Relaxed structures: P6422 TaSi2(10-11) on P6/mmm NbAu2(10-10)

2 cells of TaSi2(10-11) on 6 of NbAu2(10-10), with [2-1-1-3] along [0001]; the film is strained by +2.4% and +0.9% in the plane and −0.6% along its normal. The learned potential PET-MAD placed the film on the substrate, for up to three pairs of terminations. DFT then relaxed up to 6 Å on each side of the interface, with the rest of the substrate held and the rest of the film rigid, and the same atoms of each slab alone.

The interface (36 Au, 18 Nb, 48 Si and 24 Ta atoms), relaxed in r2SCAN+rVV10:
126
Lattice="-8.2005 0 0 -2.7335 -9.3007 0 0 0 38.4" pbc="T T F"
Au -9.557 -4.65 6.734
Au -6.823 -4.65 6.734
Au -4.09 -4.65 6.734
Au -6.823 0.001 6.734
Au -4.09 0.001 6.734
Au -1.356 0.001 6.734
Au -9.562 -6.976 8.097
Au -6.829 -6.976 8.097
Au -4.096 -6.976 8.097
Au -6.829 -2.325 8.097
Au -4.096 -2.325 8.097
Au -1.362 -2.325 8.097
Nb -10.929 -9.296 9.38
Nb -8.196 -9.296 9.38
Nb -5.462 -9.296 9.38
Nb -8.196 -4.646 9.38
Nb -5.462 -4.646 9.38
Nb -2.729 -4.646 9.38
Au -9.568 -6.975 10.771
Au -6.835 -6.975 10.771
Au -4.101 -6.975 10.771
Au -6.835 -2.324 10.771
Au -4.101 -2.324 10.771
Au -1.368 -2.324 10.771
Au -6.834 -4.65 12.06
Au -4.1 -4.65 12.06
Au -1.367 -4.65 12.06
Au -6.834 0 12.06
Au -4.1 0 12.06
Au -1.367 0 12.06
Nb -5.474 -6.975 13.437
Nb -2.709 -6.979 13.427
Nb -8.183 -6.976 13.457
Nb -8.201 -2.313 13.493
Nb -5.468 -2.326 13.474
Nb -2.747 -2.316 13.456
Au -9.526 -4.622 14.695
Au -4.111 -4.593 14.696
Au -4.116 -0.01 14.749
Au -1.376 -0.049 14.716
Au -6.816 -4.574 14.799
Au -6.827 -0.072 14.773
Au -4.102 -6.982 15.977
Au -9.542 -6.965 16.093
Au -6.837 -6.963 16.151
Au -4.141 -2.318 16.222
Au -1.356 -2.322 16.198
Au -6.837 -2.317 16.471
Nb -2.724 -4.71 17.11
Nb -5.515 -9.261 17.346
Nb -2.728 -9.125 17.317
Nb -8.205 -9.202 17.492
Nb -5.447 -4.868 17.514
Nb -8.2 -4.636 17.492
Si -4.019 -6.923 18.478
Si -2.429 -2.297 18.502
Si -9.269 -6.642 18.734
Ta -6.633 -7.11 19.034
Ta -5.103 -2.577 19.012
Si -7.611 -1.747 18.977
Ta -2.66 -4.592 19.712
Ta -4.019 -9.238 19.752
Si -3.882 -0.403 19.904
Ta -9.086 -8.893 20.166
Si -5.197 -5.098 20.201
Ta -7.608 -4.228 20.175
Si -2.679 -7.106 20.683
Si -1.262 -2.477 20.695
Si -5.178 -7.479 21.289
Si -7.649 -6.749 21.347
Si -3.764 -2.848 21.296
Si -6.215 -2.087 21.335
Si -9.365 -5.024 21.965
Si -8.022 -0.379 21.995
Ta -2.366 -0.81 22.42
Si -4.891 -0.093 22.411
Ta -3.72 -5.482 22.451
Si -6.254 -4.746 22.468
Ta -9.406 -7.553 23.069
Ta -8.02 -2.895 23.058
Si -3.713 -8.073 23.639
Ta -6.215 -7.245 23.634
Si -2.329 -3.43 23.634
Ta -4.824 -2.587 23.635
Si -8.039 -5.423 24.151
Si -6.672 -0.773 24.151
Si -2.303 -5.858 24.747
Si -0.937 -1.208 24.747
Si -4.768 -5.084 24.811
Si -3.401 -0.434 24.811
Si -7.946 -7.996 25.42
Si -6.579 -3.346 25.42
Ta -10.468 -8.472 25.931
Si -4.797 -7.738 25.922
Ta -9.101 -3.822 25.931
Si -3.43 -3.088 25.922
Ta -6.579 -5.878 26.517
Ta -5.212 -1.227 26.517
Si -9.09 -6.423 27.064
Ta -3.399 -5.573 27.097
Si -7.723 -1.773 27.064
Ta -2.032 -0.922 27.097
Si -6.567 -8.422 27.618
Si -5.2 -3.772 27.618
Si -9.063 -8.813 28.168
Si -7.696 -4.162 28.168
Si -3.305 -8.063 28.281
Si -1.939 -3.412 28.281
Si -5.082 -6.35 28.938
Si -3.715 -1.699 28.938
Ta -7.662 -6.781 29.289
Ta -6.295 -2.13 29.289
Si -1.955 -6.007 29.35
Si -0.589 -1.357 29.35
Ta -5.136 -8.824 30.023
Ta -3.769 -4.174 30.023
Si -6.303 -4.763 30.291
Si -4.937 -0.113 30.291
Ta -10.086 -8.559 30.526
Ta -8.72 -3.908 30.526
Si -3.578 -6.674 31.078
Si -2.211 -2.023 31.078
Si -8.993 -6.344 31.633
Si -7.627 -1.693 31.633
Si -7.018 -7.746 31.75
Si -5.651 -3.095 31.75

The strained slab of P6422 TaSi2(10-11) alone (48 Si and 24 Ta atoms), relaxed in r2SCAN+rVV10:
72
Lattice="-8.2005 0 0 -2.7335 -9.3007 0 0 0 26.88" pbc="T T F"
Si -4.043 -6.715 6.849
Si -2.678 -2.063 6.848
Ta -6.579 -7.176 7.402
Si -8.996 -6.284 7.372
Ta -5.211 -2.524 7.402
Si -7.629 -1.633 7.372
Ta -4.06 -9.192 7.957
Ta -2.694 -4.542 7.958
Si -5.203 -5.094 8.261
Si -3.835 -0.443 8.266
Ta -8.996 -8.87 8.478
Ta -7.63 -4.22 8.477
Si -2.658 -7.101 8.861
Si -1.292 -2.45 8.859
Si -5.124 -7.474 9.575
Si -3.757 -2.823 9.574
Si -7.577 -6.725 9.683
Si -6.21 -2.074 9.683
Si -9.373 -4.983 10.236
Si -8.007 -0.332 10.235
Ta -3.699 -5.455 10.687
Si -6.237 -4.736 10.714
Ta -2.333 -0.805 10.687
Si -4.869 -0.085 10.714
Ta -9.391 -7.537 11.354
Ta -8.024 -2.887 11.354
Si -3.691 -8.068 11.921
Ta -6.184 -7.235 11.931
Si -2.324 -3.417 11.92
Ta -4.817 -2.585 11.931
Si -8.024 -5.41 12.434
Si -6.657 -0.76 12.434
Si -2.288 -5.846 13.03
Si -0.921 -1.195 13.03
Si -4.753 -5.071 13.093
Si -3.386 -0.421 13.093
Si -7.93 -7.983 13.703
Si -6.564 -3.333 13.703
Ta -10.453 -8.459 14.214
Si -4.781 -7.726 14.204
Ta -9.086 -3.809 14.214
Si -3.415 -3.075 14.204
Ta -6.563 -5.865 14.8
Ta -5.196 -1.215 14.8
Si -9.074 -6.41 15.347
Si -7.708 -1.76 15.347
Ta -3.384 -5.56 15.38
Ta -2.017 -0.91 15.38
Si -6.552 -8.409 15.901
Si -5.185 -3.759 15.901
Si -9.047 -8.8 16.45
Si -7.681 -4.149 16.45
Si -3.29 -8.05 16.563
Si -1.923 -3.4 16.563
Si -5.066 -6.337 17.22
Si -3.7 -1.687 17.22
Ta -7.646 -6.768 17.572
Si -1.94 -5.994 17.633
Ta -6.279 -2.118 17.572
Si -0.573 -1.344 17.633
Ta -5.12 -8.812 18.306
Ta -3.754 -4.161 18.306
Si -6.288 -4.75 18.574
Si -4.921 -0.1 18.574
Ta -10.071 -8.546 18.809
Ta -8.704 -3.896 18.809
Si -3.562 -6.661 19.36
Si -2.196 -2.011 19.36
Si -8.978 -6.331 19.915
Si -7.611 -1.681 19.915
Si -7.002 -7.733 20.032
Si -5.636 -3.083 20.032

The interface (36 Au, 18 Nb, 48 Si and 24 Ta atoms), relaxed in r2SCAN+rVV10:
126
Lattice="-8.2005 0 0 -2.7335 -9.3007 0 0 0 38.4" pbc="T T F"
Au -9.557 -4.65 6.681
Au -6.823 -4.65 6.681
Au -4.09 -4.65 6.681
Au -6.823 0.001 6.681
Au -4.09 0.001 6.681
Au -1.356 0.001 6.681
Au -9.562 -6.976 8.043
Au -6.829 -6.976 8.043
Au -4.096 -6.976 8.043
Au -6.829 -2.325 8.043
Au -4.096 -2.325 8.043
Au -1.362 -2.325 8.043
Nb -10.929 -9.296 9.327
Nb -8.196 -9.296 9.327
Nb -5.462 -9.296 9.327
Nb -8.196 -4.646 9.327
Nb -5.462 -4.646 9.327
Nb -2.729 -4.646 9.327
Au -9.568 -6.975 10.718
Au -6.835 -6.975 10.718
Au -4.101 -6.975 10.718
Au -6.835 -2.324 10.718
Au -4.101 -2.324 10.718
Au -1.368 -2.324 10.718
Au -6.834 -4.65 12.007
Au -4.1 -4.65 12.007
Au -1.367 -4.65 12.007
Au -6.834 0 12.007
Au -4.1 0 12.007
Au -1.367 0 12.007
Nb -8.198 -6.98 13.422
Nb -5.487 -6.981 13.368
Nb -2.725 -6.977 13.369
Nb -8.19 -2.325 13.359
Nb -5.501 -2.349 13.368
Nb -2.714 -2.309 13.351
Au -1.46 -4.737 14.639
Au -9.445 -9.265 14.688
Au -6.676 -9.241 14.659
Au -4.216 -4.894 14.734
Au -6.923 -4.618 14.712
Au -3.951 -9.109 14.806
Au -4.147 -2.386 15.843
Au -1.348 -2.406 15.908
Au -9.726 -6.95 16.116
Au -6.798 -6.92 16.116
Au -6.882 -2.26 16.111
Nb -2.943 -4.505 17.174
Nb -5.071 -0.087 17.216
Au -4.159 -7.129 17.256
Nb -2.46 -0.507 17.307
Nb -8.462 -4.671 17.4
Nb -5.692 -4.557 17.436
Nb -10.409 -9.184 17.545
Si -4.355 -2.662 18.428
Si -6.195 -7.775 18.596
Si -8.709 -7.152 18.57
Si -7.277 -2.433 18.601
Si -2.076 -5.348 19.4
Si -0.892 -0.651 19.454
Si -7.178 -5.056 19.688
Si -5.97 -0.409 19.727
Ta -4.657 -5.773 19.802
Ta -3.42 -0.95 19.902
Ta -8.994 -3.197 20.43
Ta -10.366 -7.837 20.497
Si -3.306 -3.674 20.932
Ta -5.815 -2.907 20.865
Si -4.669 -8.285 21
Ta -7.191 -7.507 20.983
Si -8.99 -5.695 21.52
Si -7.643 -1.09 21.534
Si -3.265 -6.102 22.101
Si -5.745 -5.361 22.131
Si -1.911 -1.478 22.106
Si -4.404 -0.686 22.197
Si -7.53 -3.603 22.749
Si -8.925 -8.256 22.787
Si -4.407 -3.339 23.229
Ta -3.237 -8.734 23.285
Si -5.769 -8.003 23.27
Ta -1.867 -4.069 23.272
Ta -7.538 -6.133 23.865
Ta -6.187 -1.487 23.882
Si -10.045 -6.681 24.466
Ta -4.35 -5.836 24.453
Si -8.679 -2.03 24.466
Ta -2.983 -1.186 24.453
Si -7.555 -8.662 24.973
Si -6.188 -4.011 24.973
Si -10.02 -9.097 25.569
Si -4.284 -8.323 25.633
Si -8.653 -4.447 25.569
Si -2.917 -3.672 25.633
Si -6.095 -6.584 26.242
Si -4.728 -1.934 26.242
Ta -8.618 -7.063 26.709
Si -2.939 -6.323 26.725
Ta -7.251 -2.413 26.709
Si -1.572 -1.673 26.725
Ta -6.091 -9.125 27.31
Ta -4.724 -4.475 27.31
Ta -2.92 -8.814 27.93
Si -7.243 -5.01 27.906
Ta -1.553 -4.163 27.93
Si -5.877 -0.36 27.906
Si -4.715 -6.984 28.42
Si -3.348 -2.334 28.42
Si -7.171 -7.441 28.957
Si -9.656 -6.641 29.032
Si -5.805 -2.791 28.957
Si -8.29 -1.991 29.032
Si -3.268 -4.919 29.82
Si -1.901 -0.269 29.82
Ta -5.811 -5.372 30.147
Ta -4.444 -0.721 30.147
Si -8.273 -4.667 30.344
Si -6.906 -0.017 30.344
Ta -3.236 -7.471 30.721
Ta -1.869 -2.821 30.721
Ta -8.264 -7.197 31.191
Ta -6.897 -2.547 31.191
Si -5.778 -7.822 31.273
Si -4.411 -3.172 31.273
Si -1.849 -5.42 31.813
Si -0.482 -0.769 31.813

The strained slab of P6422 TaSi2(10-11) alone (48 Si and 24 Ta atoms), relaxed in r2SCAN+rVV10:
72
Lattice="-8.2005 0 0 -2.7335 -9.3007 0 0 0 26.88" pbc="T T F"
Si -8.196 -7.96 6.775
Si -6.827 -3.315 6.773
Si -5.828 -7.902 6.891
Si -4.459 -3.253 6.891
Si -2.243 -5.184 7.531
Si -0.876 -0.532 7.531
Ta -4.757 -5.702 8.028
Ta -3.39 -1.052 8.028
Si -7.226 -5.072 8.22
Si -5.859 -0.421 8.22
Ta -10.348 -7.805 8.588
Ta -8.982 -3.154 8.589
Si -4.672 -8.28 9.144
Si -3.305 -3.63 9.145
Ta -7.164 -7.486 9.278
Ta -5.798 -2.836 9.278
Si -9.069 -5.692 9.645
Si -7.702 -1.042 9.644
Si -3.299 -6.097 10.268
Si -1.932 -1.447 10.268
Si -5.737 -5.315 10.396
Si -4.37 -0.665 10.396
Si -8.928 -8.253 10.978
Si -7.562 -3.603 10.978
Ta -3.242 -8.728 11.466
Si -5.764 -7.998 11.489
Ta -1.875 -4.078 11.466
Si -4.397 -3.347 11.489
Ta -7.556 -6.134 12.087
Ta -6.19 -1.484 12.087
Si -10.051 -6.686 12.682
Ta -4.355 -5.841 12.67
Si -8.684 -2.035 12.682
Ta -2.989 -1.191 12.67
Si -7.56 -8.667 13.19
Si -6.194 -4.016 13.19
Si -10.025 -9.102 13.785
Si -4.289 -8.328 13.849
Si -8.658 -4.452 13.785
Si -2.923 -3.677 13.849
Si -6.1 -6.59 14.458
Si -4.733 -1.939 14.458
Ta -8.623 -7.068 14.926
Si -2.944 -6.328 14.942
Ta -7.257 -2.418 14.926
Si -1.578 -1.678 14.942
Ta -6.096 -9.13 15.526
Ta -4.729 -4.48 15.526
Ta -2.925 -8.819 16.146
Si -7.249 -5.015 16.123
Ta -1.558 -4.168 16.146
Si -5.882 -0.365 16.123
Si -4.721 -6.989 16.636
Si -3.354 -2.339 16.636
Si -7.177 -7.446 17.173
Si -9.662 -6.646 17.248
Si -5.81 -2.795 17.173
Si -8.295 -1.996 17.248
Si -3.273 -4.924 18.036
Si -1.907 -0.274 18.036
Ta -5.816 -5.377 18.363
Ta -4.45 -0.726 18.363
Si -8.279 -4.672 18.561
Si -6.912 -0.022 18.561
Ta -3.241 -7.476 18.938
Ta -1.875 -2.826 18.938
Ta -8.269 -7.202 19.408
Ta -6.903 -2.552 19.408
Si -5.783 -7.827 19.489
Si -4.417 -3.177 19.489
Si -1.854 -5.425 20.029
Si -0.488 -0.774 20.029

The interface (36 Au, 18 Nb, 48 Si and 24 Ta atoms), relaxed in r2SCAN+rVV10:
126
Lattice="-8.2005 0 0 -2.7335 -9.3007 0 0 0 38.4" pbc="T T F"
Au -9.557 -4.65 6.606
Au -6.823 -4.65 6.606
Au -4.09 -4.65 6.606
Au -6.823 0.001 6.606
Au -4.09 0.001 6.606
Au -1.356 0.001 6.606
Au -9.562 -6.976 7.969
Au -6.829 -6.976 7.969
Au -4.096 -6.976 7.969
Au -6.829 -2.325 7.969
Au -4.096 -2.325 7.969
Au -1.362 -2.325 7.969
Nb -10.929 -9.296 9.252
Nb -8.196 -9.296 9.252
Nb -5.462 -9.296 9.252
Nb -8.196 -4.646 9.252
Nb -5.462 -4.646 9.252
Nb -2.729 -4.646 9.252
Au -9.568 -6.975 10.643
Au -6.835 -6.975 10.643
Au -4.101 -6.975 10.643
Au -6.835 -2.324 10.643
Au -4.101 -2.324 10.643
Au -1.368 -2.324 10.643
Au -6.834 -4.65 11.933
Au -4.1 -4.65 11.933
Au -1.367 -4.65 11.933
Au -6.834 0 11.933
Au -4.1 0 11.933
Au -1.367 0 11.933
Nb -8.197 -6.967 13.315
Nb -5.478 -6.951 13.336
Nb -2.731 -6.978 13.337
Nb -8.203 -2.305 13.349
Nb -5.489 -2.306 13.306
Nb -2.707 -2.327 13.3
Au -4.186 -9.29 14.611
Au -9.63 -9.223 14.644
Au -6.918 -9.205 14.614
Au -9.47 -4.691 14.614
Au -6.742 -4.653 14.604
Au -4.012 -4.67 14.586
Au -4.112 -2.295 15.847
Au -4.057 -6.985 16.022
Au -6.838 -2.278 16.03
Au -1.383 -2.322 16.038
Au -9.512 -6.961 16.243
Au -6.815 -6.951 16.159
Nb -5.317 -4.649 17.229
Nb -2.534 -4.611 17.193
Nb -7.974 -4.527 17.174
Nb -5.757 -9.29 17.319
Nb -0.222 -0.153 17.267
Nb -5.712 -0.041 17.389
Si -3.99 -2.378 18.226
Si -4.291 -6.622 18.433
Si -10.101 -8.352 19.221
Si -9.096 -3.717 19.194
Si -7.073 -8.071 19.405
Si -5.958 -3.456 19.406
Ta -4.494 -8.877 19.664
Ta -3.346 -4.294 19.731
Ta -7.568 -1.557 20.145
Ta -8.912 -6.206 20.171
Ta -5.719 -5.94 20.626
Ta -4.335 -1.28 20.598
Si -3.181 -6.78 20.73
Si -1.876 -2.109 20.689
Si -8.816 -8.769 21.222
Si -7.537 -4.135 21.209
Si -3.101 -9.18 21.863
Si -5.663 -8.4 21.883
Si -1.782 -4.541 21.856
Si -4.32 -3.708 21.936
Si -7.418 -6.674 22.483
Si -6.064 -1.995 22.468
Ta -9.937 -7.14 22.993
Si -4.302 -6.411 22.979
Ta -8.586 -2.482 22.97
Si -2.93 -1.758 22.984
Ta -7.43 -9.21 23.614
Ta -6.081 -4.558 23.607
Ta -4.24 -8.91 24.178
Si -8.569 -5.104 24.191
Ta -2.874 -4.26 24.178
Si -7.202 -0.454 24.191
Si -6.079 -7.085 24.698
Si -4.712 -2.435 24.698
Si -8.543 -7.52 25.294
Si -7.177 -2.87 25.294
Si -2.808 -6.746 25.358
Si -1.441 -2.096 25.358
Si -4.619 -5.008 25.967
Si -3.252 -0.358 25.967
Ta -7.141 -5.484 26.478
Si -1.469 -4.75 26.468
Ta -5.774 -0.834 26.478
Si -0.103 -0.1 26.468
Ta -4.616 -7.541 27.054
Ta -3.25 -2.891 27.054
Si -7.104 -8.091 27.595
Ta -9.665 -7.242 27.638
Si -5.737 -3.441 27.595
Ta -8.298 -2.592 27.638
Si -3.251 -5.398 28.182
Si -1.884 -0.747 28.182
Si -5.716 -5.844 28.734
Si -4.349 -1.194 28.734
Si -8.205 -5.071 28.798
Si -6.838 -0.421 28.798
Si -3.178 -7.978 29.526
Si -1.811 -3.327 29.526
Si -8.237 -7.734 29.738
Si -6.87 -3.084 29.738
Ta -5.729 -8.416 29.915
Ta -4.362 -3.765 29.915
Ta -1.74 -5.88 30.539
Ta -0.374 -1.229 30.539
Si -4.3 -6.241 30.992
Ta -6.817 -5.59 31.028
Si -2.933 -1.591 30.992
Ta -5.45 -0.939 31.028
Si -10.044 -8.375 31.638
Si -8.677 -3.724 31.638
Si -7.631 -7.861 32.022
Si -6.264 -3.21 32.022

The strained slab of P6422 TaSi2(10-11) alone (48 Si and 24 Ta atoms), relaxed in r2SCAN+rVV10:
72
Lattice="-8.2005 0 0 -2.7335 -9.3007 0 0 0 26.88" pbc="T T F"
Si -3.947 -6.216 6.649
Si -2.582 -1.565 6.649
Si -10.324 -7.965 7.203
Si -8.956 -3.314 7.203
Ta -4.71 -8.537 7.693
Si -7.126 -7.57 7.706
Ta -3.343 -3.886 7.693
Si -5.759 -2.919 7.706
Ta -9.005 -5.86 8.285
Ta -7.638 -1.21 8.285
Ta -5.73 -5.531 8.829
Ta -4.363 -0.88 8.829
Si -3.259 -6.435 8.929
Si -1.892 -1.785 8.928
Si -8.95 -8.408 9.27
Si -7.583 -3.758 9.27
Si -3.243 -8.81 9.92
Si -1.876 -4.16 9.92
Si -5.708 -8.041 10.012
Si -4.342 -3.39 10.011
Si -7.496 -6.297 10.591
Si -6.129 -1.647 10.591
Ta -10.015 -6.805 11.11
Si -4.373 -6.043 11.138
Ta -8.649 -2.155 11.11
Si -3.006 -1.393 11.138
Ta -7.513 -8.844 11.716
Ta -6.147 -4.194 11.716
Ta -4.311 -8.552 12.294
Si -8.64 -4.746 12.307
Ta -2.944 -3.901 12.294
Si -7.273 -0.096 12.307
Si -6.149 -6.727 12.814
Si -4.782 -2.077 12.814
Si -8.614 -7.162 13.41
Si -7.247 -2.512 13.41
Si -2.878 -6.388 13.473
Si -1.512 -1.738 13.473
Si -4.689 -4.65 14.083
Si -3.322 0.001 14.083
Si -2.907 -9.042 14.584
Ta -7.211 -5.126 14.594
Si -1.54 -4.392 14.584
Ta -5.845 -0.475 14.594
Ta -4.687 -7.183 15.17
Ta -3.32 -2.533 15.17
Si -7.174 -7.733 15.711
Si -5.808 -3.082 15.711
Ta -9.736 -6.884 15.754
Ta -8.369 -2.233 15.754
Si -3.321 -5.04 16.298
Si -1.954 -0.389 16.298
Si -5.786 -5.486 16.85
Si -4.42 -0.835 16.85
Si -8.275 -4.713 16.913
Si -6.909 -0.062 16.913
Si -3.249 -7.619 17.642
Si -1.882 -2.969 17.642
Si -8.308 -7.376 17.854
Si -6.941 -2.726 17.854
Ta -5.799 -8.057 18.031
Ta -4.433 -3.407 18.031
Ta -1.811 -5.522 18.655
Ta -0.444 -0.871 18.655
Si -4.37 -5.883 19.108
Ta -6.887 -5.231 19.144
Si -3.003 -1.232 19.108
Ta -5.521 -0.581 19.144
Si -10.114 -8.017 19.754
Si -8.748 -3.366 19.754
Si -7.702 -7.503 20.138
Si -6.335 -2.852 20.138
